Relaxed structures: amorphous Sb45Si20Te30Se5

A learned potential made each cell by melting and quenching, and DFT then relaxed it at 0 K.

A cell of the glass, with its volume free (Sb44Se5Si20Te29), relaxed in r2SCAN+rVV10:
98
Lattice="14.6059 0 0 0 14.6059 0 0 0 14.6059" pbc="T T T"
Sb 9.221 9.215 0.13
Sb 5.212 4.443 0.643
Si 5.602 8.355 0.624
Si 0.927 0.146 0.697
Si 2.983 1.175 1.141
Te 1.817 12.398 1.087
Sb 8.618 13.498 1.192
Sb 11.811 4.115 1.543
Sb 6.665 2.017 1.618
Te 8.666 6.001 1.611
Te 11.53 0.901 1.766
Te 12.71 6.865 1.84
Sb 5.984 12.563 1.81
Sb 2.312 7.16 1.868
Si 14.294 3.498 2.039
Te 3.882 9.579 1.969
Sb 10.164 11.222 2.005
Si 14.003 1.161 2.15
Si 6.801 7.512 2.445
Sb 14.068 10.891 2.664
Si 3.872 5.175 2.781
Sb 8.273 3.797 3.336
Si 3.313 1.348 3.474
Te 7.863 9.462 3.643
Te 5.718 0.518 3.909
Si 5.475 6.331 3.993
Si 0.622 4.154 4.116
Si 2.911 3.565 4.235
Sb 11.067 3.376 4.29
Si 12.87 7.036 4.331
Si 14.211 0.539 4.382
Si 1.915 7.79 4.363
Sb 1.727 10.374 4.401
Te 12.168 9.461 4.469
Sb 12.37 13.239 4.505
Te 1.962 14.259 4.863
Sb 9.483 13.846 4.972
Si 0.33 6.286 5.181
Te 7.173 5.209 5.513
Te 10.95 5.952 5.517
Te 4.674 11.983 5.564
Te 4.135 7.617 5.73
Te 13.874 2.69 5.775
Sb 6.436 9.821 6.034
Se 3.398 3.758 6.444
Te 9.091 11.501 6.531
Sb 5.765 2.47 6.795
Sb 12.623 11.39 6.827
Te 0.815 11.095 6.965
Sb 8.562 0.99 7.13
Sb 6.457 13.174 7.47
Te 10.261 3.117 7.646
Sb 0.699 5.674 7.697
Sb 7.907 7.673 7.931
Te 12.597 14.334 7.9
Sb 0.42 0.946 8.274
Te 11.922 8.43 8.403
Te 4.596 0.525 8.492
Sb 12.639 5.602 8.77
Sb 5.377 6.692 9.044
Se 4.227 10.202 9.048
Sb 1.65 7.972 9.075
Si 6.241 11.355 9.381
Sb 6.652 4.037 9.477
Sb 9.175 5.546 9.649
Te 8.893 14.011 9.57
Sb 8.226 9.759 9.905
Sb 2.531 3.903 10.037
Te 14.05 2.887 10.066
Te 1.903 13.084 10.098
Sb 11.307 1.724 10.308
Sb 13.825 9.008 10.377
Sb 7.049 1.265 10.837
Si 3.534 11.328 10.934
Te 12.665 12.607 11.031
Sb 1.76 6.29 11.446
Sb 6.18 8.246 11.404
Sb 13.451 6.339 11.478
Te 5.68 12.505 11.603
Si 0.325 13.032 12.057
Te 3.153 2.071 12.164
Te 10.859 3.878 12.161
Sb 8.354 6.606 12.271
Sb 6.56 4.398 12.425
Se 2.59 9.956 12.517
Sb 10.393 10.669 12.53
Sb 11.693 0.07 12.779
Sb 0.16 0.874 12.934
Sb 9.047 13.257 12.852
Sb 8.567 2.399 13.035
Si 0.978 11.27 13.532
Se 4.514 6.966 13.836
Se 6.798 10.085 14.284
Si 3.058 3.153 14.505
Te 0.842 4.395 14.542
Sb 12.15 11.783 14.519
Sb 13.95 9.504 14.581
Te 4.904 14.533 14.562

A cell of the glass, with its volume free (Sb46Se5Si20Te31), relaxed in r2SCAN+rVV10:
102
Lattice="14.8933 0 0 0 14.8933 0 0 0 14.8933" pbc="T T T"
Si 2.471 2.78 0.328
Sb 1.946 12.702 0.332
Si 13.919 8.848 0.364
Sb 9.318 11.267 0.386
Sb 4.686 13.713 0.534
Sb 9.566 8.311 0.624
Sb 1.289 5.093 0.732
Si 12.633 5.601 1.67
Si 4.781 10.16 1.691
Te 13.752 10.979 1.775
Te 0.425 14.694 1.77
Sb 6.452 1.606 1.882
Se 14.219 7.28 2.036
Sb 10.678 14.173 1.996
Te 8.573 5.433 2.054
Si 4.401 6.933 2.054
Te 14.082 3.619 2.23
Sb 10.641 2.182 2.328
Te 6.49 8.373 2.275
Te 2.757 8.805 2.51
Sb 3.85 2.674 2.572
Te 7.93 11.956 2.748
Sb 5.133 12.368 3.038
Si 10.753 6.175 3.059
Se 10.753 8.454 3.074
Si 3.955 5.138 3.625
Sb 8.212 2.893 3.789
Sb 14.684 9.729 4.165
Sb 7.062 0.135 4.278
Sb 2.934 0.549 4.298
Te 1.613 12.029 4.453
Te 1.778 5.435 4.672
Sb 13.069 14.182 4.804
Se 5.794 4.983 5.009
Te 10.81 5.182 5.402
Te 12.235 10.567 5.509
Si 5.115 1.168 5.625
Te 13.822 1.892 5.636
Te 8.13 8.59 5.687
Si 1.434 1.688 6.136
Se 5.168 10.866 6.345
Te 8.748 12.725 6.292
Sb 10.623 0.008 6.401
Si 5.046 3.35 6.473
Si 2.953 11.514 6.571
Si 10.04 7.27 6.658
Te 13.993 6.991 7.014
Sb 14.001 12.56 7.049
Si 12.024 8.542 7.116
Sb 2.561 3.786 7.381
Te 1.526 9.718 7.556
Si 5.122 14.874 7.618
Se 4.862 7.215 7.765
Si 6.956 7.918 7.851
Si 3.262 13.447 7.856
Si 7.058 13.578 7.997
Te 1.1 14.777 7.994
Si 5.91 11.588 8.448
Sb 9.185 2.226 8.512
Sb 6.509 3.487 8.686
Sb 12.085 13.927 8.733
Te 8.883 6.449 8.765
Sb 12.57 5.651 9.211
Te 14.298 3.454 9.303
Sb 10.316 11.71 9.293
Te 12.119 9.524 9.433
Si 5.149 1.425 9.502
Te 7.209 9.803 9.599
Te 1.736 6.437 9.713
Sb 2.993 9.095 9.914
Sb 8.548 14.606 9.875
Sb 2.739 2.225 9.988
Te 3.954 12.274 10.009
Sb 5.592 5.893 10.649
Te 10.421 3.406 10.874
Sb 12.714 1.696 11.046
Sb 14.276 7.085 11.289
Sb 0.416 9.817 11.359
Te 14.7 13.725 11.382
Te 6.39 0.412 11.492
Sb 3.13 4.608 11.58
Sb 10.804 11.73 12.18
Te 7.532 4.728 12.405
Sb 5.023 8.121 12.553
Sb 10.601 14.543 12.592
Te 7.828 8.36 12.822
Sb 2.098 14.456 12.896
Sb 14.726 4.709 13.127
Sb 7.444 11.193 13.118
Sb 13.56 11.792 13.121
Te 4.37 2.427 13.556
Sb 11.946 8.311 13.622
Te 1.255 8.855 13.917
Sb 13.386 2.225 13.989
Sb 12.035 5.451 14.007
Sb 4.687 11.076 14.086
Sb 4.038 6.219 14.479
Si 0.872 1.185 14.574
Te 9.499 2.473 14.666
Sb 12.607 14.258 14.671
Sb 6.187 4.329 14.789
Sb 8.716 14.573 14.784

A cell of the glass, with its volume free (Sb44Se5Si20Te29), relaxed in r2SCAN+rVV10:
98
Lattice="14.7252 0 0 0 14.7252 0 0 0 14.7252" pbc="T T T"
Sb 0.863 9.236 0.221
Sb 12.3 6.334 0.45
Sb 4.559 10.297 0.453
Te 2.737 1.324 1.006
Sb 5.444 4.279 0.996
Sb 10.221 9.105 0.953
Te 9.902 14.016 1.027
Si 2.935 3.831 1.302
Si 4.672 6.708 1.407
Te 13.272 11.292 1.388
Si 6.723 7.722 1.622
Te 13.427 0.347 1.728
Sb 8.503 11.264 1.907
Si 9.211 4.792 1.976
Sb 13.866 3.088 2.072
Te 14.691 7.174 2.099
Te 2.363 10.663 2.173
Si 6.358 9.912 2.29
Te 8.421 2.515 2.664
Sb 11.656 4.852 2.86
Si 8.123 6.576 3.083
Si 9.805 8.168 3.47
Sb 3.249 7.104 3.564
Sb 4.705 13.06 3.61
Sb 5.848 3.28 3.692
Si 13.072 10.709 3.732
Te 2.428 4.394 3.754
Si 13.702 8.442 4.139
Si 9.187 10.305 4.188
Te 1.474 0.995 4.447
Te 7.036 14.383 4.474
Sb 5.179 10.323 4.595
Si 6.87 5.493 4.706
Si 11.168 11.187 5.016
Sb 11.625 7.203 5.147
Te 0.063 12.13 5.068
Sb 10.984 13.799 5.191
Te 12.996 3.026 5.507
Te 5.113 6.984 5.732
Si 7.515 10.624 5.77
Te 0.832 8.188 5.882
Sb 2.96 13.632 5.895
Si 14.546 1.21 6.329
Si 7.434 12.843 6.424
Si 13.349 13.897 6.375
Te 8.636 5.106 6.482
Sb 8.819 2.229 6.69
Sb 11.506 9.57 7.02
Sb 14.365 10.29 7.278
Sb 4.607 0.672 7.443
Te 9.537 13.617 7.645
Se 1.795 3.966 7.698
Sb 11.33 3.151 7.788
Te 7.94 9.221 7.785
Te 3.993 11.16 7.843
Si 5.676 13.063 7.961
Si 0.876 1.973 8.342
Sb 5.533 4.144 8.371
Te 13.467 6.613 8.767
Te 13.392 13.273 8.825
Sb 7.43 2.136 9.242
Sb 2.449 0.07 9.268
Sb 12.085 1.019 9.586
Te 3.069 7.38 9.597
Sb 6.946 6.198 9.868
Sb 1.433 5.232 10.018
Se 6.666 13.184 10.059
Se 14.226 2.378 10.179
Sb 14.432 8.969 10.167
Sb 11.668 10.25 10.312
Sb 9.023 4.238 10.422
Sb 7.855 10.831 10.454
Sb 3.973 3.866 10.785
Sb 3.995 11.911 10.82
Te 10.172 7.954 10.94
Sb 12.092 5.894 11.149
Te 5.434 9.495 11.234
Sb 3.912 1.094 11.53
Te 9.492 14.584 11.726
Te 1.492 11.142 12.139
Sb 5.736 5.434 12.434
Sb 12.171 13.812 12.352
Te 14.061 7.473 12.548
Sb 7.792 3.429 12.887
Te 11.769 11.143 13.024
Sb 1.524 1.161 13.17
Se 7.549 11.583 13.309
Sb 4.585 12.781 13.715
Se 11.229 2.535 13.775
Si 8.304 13.668 13.788
Sb 13.526 3.874 14.032
Te 1.805 5.039 14.111
Sb 3.302 7.607 14.055
Sb 8.012 7.947 14.107
Sb 9.4 5.435 14.198
Sb 1.643 13.145 14.197
Si 11.746 0.456 14.559
Te 6.239 0.17 14.675

A cell of the glass, with its volume free (Sb46Se5Si20Te31), relaxed in r2SCAN+rVV10:
102
Lattice="14.8506 0 0 0 14.8506 0 0 0 14.8506" pbc="T T T"
Te 8.076 3.863 0.205
Te 0.368 11.895 0.479
Si 4.132 14.587 0.724
Sb 9.265 8.97 0.755
Sb 5.73 10.858 0.933
Sb 13.286 6.951 1.2
Si 0.099 14.218 1.493
Te 9.852 0.676 1.91
Sb 11.889 9.511 1.891
Si 4.135 3.045 2.029
Te 5.619 8.155 2.144
Sb 11.007 12.938 2.189
Si 2.283 14.687 2.25
Te 3.186 5.384 2.41
Te 5.991 14.258 2.478
Te 11.331 5.053 2.553
Sb 14.677 3.036 2.745
Sb 7.958 6.57 2.684
Si 1.016 11.406 2.922
Se 6.162 2.745 3.024
Te 2.07 9.18 2.963
Si 2.286 2.002 3.092
Si 4.897 12.054 3.079
Si 13.239 13.962 3.14
Sb 0.25 7.009 3.56
Sb 8.148 10.416 3.647
Si 2.737 12.826 3.564
Sb 10.511 2.551 4.43
Te 13.957 11.9 4.513
Sb 13.29 1.252 4.633
Te 9.713 12.543 4.703
Sb 6.69 4.736 4.771
Si 12.284 5.579 4.836
Sb 9.058 8.006 4.954
Sb 12.865 8.108 5.077
Sb 3.875 5.13 5.204
Te 14.534 4.41 5.35
Sb 4.557 8.674 5.328
Sb 5.94 11.239 5.326
Sb 2.818 2.412 5.583
Sb 4.959 0.478 5.776
Te 8.612 1.161 6.146
Sb 3.145 13.042 6.12
Te 10.605 4.632 6.461
Te 6.849 7.373 6.607
Sb 0.878 14.488 7.317
Te 14.098 7.404 7.522
Te 11.126 10.203 7.466
Sb 11.719 13.599 7.501
Te 2.897 9.317 7.622
Sb 7.604 3.382 7.713
Se 4.946 4.37 8.011
Te 7.787 12.716 8.045
Sb 14.174 12.17 8.12
Te 12.709 1.313 8.195
Sb 8.44 10.032 8.526
Sb 4.675 0.496 8.674
Te 1.168 3.093 8.764
Si 12.243 8.432 8.905
Si 3.668 2.84 9.112
Te 10.276 6.965 9.491
Sb 3.812 11.449 9.545
Sb 7.281 1.24 9.625
Sb 12.069 4.808 9.69
Sb 9.867 13.661 9.78
Sb 5.071 8.615 9.908
Sb 2.122 14.036 9.885
Se 1.568 6.981 10.48
Se 13.36 9.328 10.727
Te 14.307 13.066 10.805
Sb 12.622 0.947 10.966
Sb 10.285 2.964 11.028
Sb 9.753 11.002 10.956
Te 7.619 5.058 11.122
Se 1.979 10.674 11.221
Si 4.218 3.313 11.293
Sb 4.901 5.833 11.347
Sb 0.084 2.771 11.402
Si 2.946 8.6 11.403
Si 6.475 2.83 11.539
Si 14.609 7.606 11.74
Te 5.676 12.894 11.903
Te 13.184 5.597 12.213
Si 7.576 11.197 12.426
Te 6.64 8.863 12.505
Sb 1.511 0.525 12.688
Te 8.271 0.053 13.211
Si 3.091 2.546 13.191
Te 10.553 7.968 13.304
Te 11.202 12.429 13.545
Si 6.818 2.106 13.77
Sb 10.585 3.774 13.792
Te 1.855 4.641 13.903
Sb 12.519 9.944 13.938
Sb 3.321 8.497 13.983
Sb 3.792 12.424 14.047
Sb 10.844 0.891 14.126
Sb 0.468 8.385 14.135
Sb 4.427 5.827 14.21
Te 14.339 1.266 14.801
Si 4.658 1.93 14.81
Sb 8.555 11.79 14.832

A cell of the glass, with its volume free (Sb44Se5Si20Te29), relaxed in r2SCAN+rVV10:
98
Lattice="14.7745 0 0 0 14.7745 0 0 0 14.7745" pbc="T T T"
Te 4.372 1.398 0.122
Te 11.039 6.376 0.165
Sb 6.627 9.675 0.462
Sb 4.127 12.706 0.837
Te 9.664 1.392 1.077
Sb 3.8 9.83 1.166
Sb 13.809 1.14 1.38
Te 14.181 7.48 1.396
Sb 6.495 3.014 1.492
Sb 9.025 13.421 1.548
Si 1.737 13.698 1.519
Sb 13.117 11.81 1.582
Sb 9.576 10.11 1.751
Te 2.577 3.45 2.313
Te 5.276 5.561 2.266
Sb 13.437 4.777 2.423
Sb 6.281 13.982 2.621
Te 8.086 7.883 2.732
Te 0.841 11.651 2.849
Te 8.931 4.4 3.134
Sb 1.32 0.973 3.197
Sb 12.321 14.055 3.153
Si 9.797 2.067 3.529
Sb 11.789 10.172 3.634
Si 0.949 4.832 3.705
Sb 6.8 11.415 3.818
Sb 4.019 10.67 3.94
Si 5.831 2.274 4.029
Sb 1.26 7.478 3.954
Sb 11.682 6.606 4.087
Sb 12.226 2.433 4.477
Te 4.267 0.488 4.811
Te 7.931 0.948 4.909
Sb 5.257 4.699 4.977
Sb 5.098 8.245 5.047
Te 9.963 11.874 5.112
Sb 9.089 7.74 5.402
Sb 14.175 13.844 5.394
Sb 8.093 5.016 5.787
Sb 13.809 7.565 5.819
Te 1.11 3.618 5.883
Sb 11.346 4.597 6.142
Se 2.217 11.82 6.444
Sb 13.671 11.223 6.529
Te 6.484 12.217 6.496
Te 2.79 7.554 6.606
Sb 12.052 0.543 6.673
Sb 6.703 9.48 7.171
Sb 13.973 5.052 7.311
Si 11.187 11.486 7.288
Si 2.579 9.981 7.566
Te 10.609 9.221 8.371
Te 13.973 1.42 8.506
Si 4.586 9.765 8.666
Te 10.073 2.695 8.847
Te 10.594 13.317 9.013
Te 6.039 2.28 9.25
Sb 14.241 11.83 9.277
Se 2.725 4.507 9.398
Si 1.149 9.878 9.378
Te 6.396 6.504 9.477
Te 0.189 7.532 9.637
Se 5.156 11.652 9.848
Sb 10.05 5.438 9.979
Te 2.558 14.438 10.04
Si 12.273 2.427 10.081
Si 4.353 7.904 10.089
Si 2.428 6.566 10.328
Sb 8.513 10.225 10.362
Sb 12.643 9.878 10.718
Si 6.407 4.279 10.824
Si 4.308 1.312 10.872
Si 10.657 11.585 10.894
Sb 12.701 4.82 11.027
Si 3.402 12.35 11.199
Si 3.158 3.296 11.338
Si 2.009 10.466 11.451
Sb 8.739 3.905 11.991
Te 12.216 0.989 12.131
Sb 9.416 8.132 12.065
Te 0.961 2.544 12.176
Te 7.881 0.371 12.345
Se 4.857 4.357 12.527
Sb 3.877 8.9 12.477
Se 2.348 6.64 12.727
Si 5.378 0.402 12.805
Sb 6.783 11.339 12.866
Te 0.018 10.467 12.974
Si 4.724 12.934 13.074
Sb 14.439 6.841 13.343
Sb 6.91 7.517 13.281
Te 10.774 12.448 13.259
Sb 12.032 3.502 13.526
Si 8.404 13.135 13.809
Sb 11.1 9.141 14.181
Te 0.276 14.11 14.3
Sb 0.01 4.098 14.413
Sb 8.381 5.414 14.487

A cell of the glass, with its volume free (Sb46Se5Si20Te31), relaxed in r2SCAN+rVV10:
102
Lattice="14.8979 0 0 0 14.8979 0 0 0 14.8979" pbc="T T T"
Te 13.903 2.075 0.151
Sb 14.785 12.989 0.287
Si 3.523 12.21 0.361
Se 5.205 10.625 0.482
Sb 9.085 0.194 0.598
Te 0.881 5.628 0.74
Sb 5.745 1.31 1.209
Sb 3.316 2.831 1.251
Te 11.667 5.538 1.339
Sb 1.304 9.373 1.515
Sb 11.743 14.281 1.552
Sb 8.845 4.718 1.72
Te 12.4 9.883 1.87
Si 3.863 9.454 1.965
Te 8.105 12.519 1.963
Te 4.591 7.083 2.116
Sb 9.411 2.057 2.838
Sb 2.926 13.044 2.785
Sb 13.994 3.156 2.862
Sb 0.343 11.735 2.863
Te 6.098 3.81 3.057
Te 8.524 8.432 3.129
Si 10.235 12.95 3.222
Sb 5.342 0.03 3.798
Si 11.468 11.086 3.877
Te 0.545 0.895 3.959
Sb 4.431 10.954 4.032
Sb 11.905 1.605 4.315
Sb 13.584 6.821 4.316
Sb 9.253 5.992 4.374
Sb 3.118 1.947 4.597
Te 1.929 5.011 4.708
Sb 7.324 1.998 4.844
Si 10.137 9.431 4.799
Sb 6.878 12.377 5.056
Se 9.675 14.15 5.13
Sb 0.725 8.709 5.246
Sb 13.083 12.11 5.599
Sb 14.208 4.489 5.911
Sb 5.158 7.734 5.892
Sb 6.89 5.323 6.031
Te 11.027 3.638 6.203
Sb 11.619 7.789 6.202
Te 1.651 13.262 6.412
Sb 3.075 10.841 6.541
Te 8.646 10.434 6.578
Sb 2.507 6.836 6.726
Sb 3.718 0.232 6.931
Sb 13.647 9.744 7.126
Sb 10.628 12.702 7.241
Te 5.426 12.102 7.593
Te 8.583 6.571 7.931
Te 12.438 0.28 8.044
Te 1.531 1.524 8.318
Te 4.546 4.015 8.375
Sb 10.293 2.1 8.623
Te 8.04 13.931 8.616
Sb 14.253 5.722 8.652
Te 5.147 8.468 8.674
Se 11.683 5.741 9.13
Sb 7.128 3.217 9.305
Sb 0.053 12.026 9.264
Sb 1.71 9.725 9.656
Sb 14.164 3.102 9.962
Te 9.792 9.172 9.979
Si 7.696 5.658 10.114
Te 4.929 14.869 10.08
Si 11.622 3.747 10.319
Te 11.433 11.945 10.387
Si 2.52 0.64 10.486
Si 5.683 6.77 10.513
Si 12.268 14.357 10.48
Sb 7.165 10.326 10.605
Si 4.145 5.023 10.668
Si 9.177 13.218 10.719
Te 3.742 11.253 10.89
Se 14.476 10.178 11.115
Te 1.9 6.05 11.305
Sb 1.534 13.313 11.428
Te 10.225 0.475 11.611
Sb 6.436 1.753 11.693
Te 14.051 0.192 12.027
Si 0.729 3.853 11.983
Si 9.12 6.027 11.98
Si 10.377 7.999 12.143
Si 4.426 3.32 12.238
Si 2.389 2.19 12.251
Se 7.938 12.234 12.339
Si 10.63 4.29 12.452
Sb 5.759 8.488 12.467
Te 12.848 7.523 12.6
Si 12.292 5.343 13.786
Te 9.043 2.928 13.87
Si 14.42 4.312 13.949
Sb 7.642 6.871 14.019
Sb 1.579 10.985 13.983
Te 4.577 14.198 14.031
Te 9.486 9.002 14.261
Sb 3.228 6.739 14.395
Sb 2.021 0.826 14.467
Sb 5.028 4.474 14.451
Sb 12.135 11.937 14.811
